Relaxed surfaces of ZrNbC2 (R-3m)

Miller indices refer to the conventional cell with roughly a = 3.2 Å, c = 16.0 Å. A slab's termination, or an adsorbate's site, needn't be the most stable one. Unless it was free, the lattice is the bulk crystal's, which may come from another functional.

A (10-14) slab with H added as an adsorbate (16 C, 1 H, 8 Nb and 8 Zr atoms), relaxed in RPBE with the first 16 atoms held:
33
Lattice="6.5113 0 0 0 6.5286 0 0 0 21.9868" pbc="T T F"
Zr 1.628 1.654 6.34
Zr 4.883 1.654 6.34
C 0 3.366 6.253
C 3.256 3.366 6.253
C 0 6.496 6.287
C 3.256 6.496 6.287
Nb 1.628 4.933 6.457
Nb 4.883 4.933 6.457
C 1.628 4.957 8.518
C 4.883 4.957 8.518
Nb 0 0.051 8.631
Nb 3.256 0.051 8.631
C 1.628 1.608 8.571
C 4.883 1.608 8.571
Zr 0 3.254 8.629
Zr 3.256 3.254 8.629
Nb 1.628 1.6 10.841
Nb 4.884 1.611 10.839
Zr 4.883 4.938 10.844
C 0.004 0.043 10.907
C 3.252 0.043 10.907
Zr 1.628 4.93 10.86
C 0.001 3.233 10.962
C 3.255 3.233 10.962
Nb 3.298 3.215 13.006
Nb 6.469 3.215 13.006
Zr 3.276 0.027 13.117
Zr 6.491 0.027 13.117
C 1.628 1.678 13.2
C 4.884 1.683 13.214
C 4.884 4.8 13.23
C 1.628 4.823 13.301
H 1.628 5.06 14.407

A (10-14) slab with OH added as an adsorbate (16 C, 1 H, 8 Nb, 1 O and 8 Zr atoms), relaxed in RPBE with the first 16 atoms held:
34
Lattice="6.5113 0 0 0 6.5286 0 0 0 21.9868" pbc="T T F"
Zr 1.628 1.654 6.34
Zr 4.883 1.654 6.34
C 0 3.366 6.253
C 3.256 3.366 6.253
C 0 6.496 6.287
C 3.256 6.496 6.287
Nb 1.628 4.933 6.457
Nb 4.883 4.933 6.457
C 1.628 4.957 8.518
C 4.883 4.957 8.518
Nb 0 0.051 8.631
Nb 3.256 0.051 8.631
C 1.628 1.608 8.571
C 4.883 1.608 8.571
Zr 0 3.254 8.629
Zr 3.256 3.254 8.629
C 0 0.064 10.919
C 3.255 0.051 10.917
Nb 1.608 1.598 10.87
Nb 4.903 1.597 10.87
Zr 1.612 4.945 10.876
Zr 4.899 4.945 10.876
C 0 3.227 10.962
C 3.255 3.231 10.956
Nb 0 3.236 13.033
Nb 3.256 3.259 13.016
Zr 3.255 0.006 13.153
C 1.633 1.693 13.179
C 4.879 1.692 13.18
C 1.641 4.794 13.231
C 4.87 4.795 13.231
Zr 0 6.511 13.528
O 0.006 6.518 15.518
H 0.033 5.902 16.259

A (10-14) slab with OH added as an adsorbate (16 C, 1 H, 8 Nb, 1 O and 8 Zr atoms), relaxed in RPBE with the first 16 atoms held:
34
Lattice="6.5113 0 0 0 6.5286 0 0 0 21.9868" pbc="T T F"
Zr 1.628 1.654 6.34
Zr 4.883 1.654 6.34
C 0 3.366 6.253
C 3.256 3.366 6.253
C 0 6.496 6.287
C 3.256 6.496 6.287
Nb 1.628 4.933 6.457
Nb 4.883 4.933 6.457
C 1.628 4.957 8.518
C 4.883 4.957 8.518
Nb 0 0.051 8.631
Nb 3.256 0.051 8.631
C 1.628 1.608 8.571
C 4.883 1.608 8.571
Zr 0 3.254 8.629
Zr 3.256 3.254 8.629
Nb 1.628 1.591 10.862
Nb 4.883 1.6 10.882
C 0.005 3.232 10.948
C 3.25 3.231 10.948
Zr 4.883 4.949 10.871
Zr 1.628 4.954 10.877
C 0 0.056 10.954
C 3.256 0.056 10.954
Nb 3.266 3.256 13.003
Nb 6.5 3.256 13.004
C 4.883 1.769 13.067
C 4.882 4.709 13.132
C 1.628 1.662 13.225
Zr 3.299 0.009 13.305
Zr 6.47 0.009 13.305
C 1.628 4.846 13.267
O 4.891 0.027 15.019
H 4.892 5.692 15.467

A (10-14) slab (16 C, 8 Nb and 8 Zr atoms), relaxed in RPBE with the first 16 atoms held:
32
Lattice="6.5113 0 0 0 6.5286 0 0 0 21.9868" pbc="T T F"
Zr 1.628 1.654 6.34
Zr 4.883 1.654 6.34
C 0 3.366 6.253
C 3.256 3.366 6.253
C 0 6.496 6.287
C 3.256 6.496 6.287
Nb 1.628 4.933 6.457
Nb 4.883 4.933 6.457
C 1.628 4.957 8.518
C 4.883 4.957 8.518
Nb 0 0.051 8.631
Nb 3.256 0.051 8.631
C 1.628 1.608 8.571
C 4.883 1.608 8.571
Zr 0 3.254 8.629
Zr 3.256 3.254 8.629
C 0 0.049 10.918
C 3.256 0.05 10.918
Nb 1.628 1.606 10.854
Nb 4.883 1.606 10.853
Zr 1.628 4.932 10.857
Zr 4.884 4.932 10.857
C 0 3.229 10.97
C 3.256 3.229 10.97
Nb 0 3.252 13.032
Nb 3.256 3.253 13.032
Zr 0 0.002 13.146
Zr 3.256 0.002 13.146
C 1.628 1.69 13.201
C 4.883 1.69 13.202
C 1.628 4.82 13.235
C 4.884 4.82 13.235
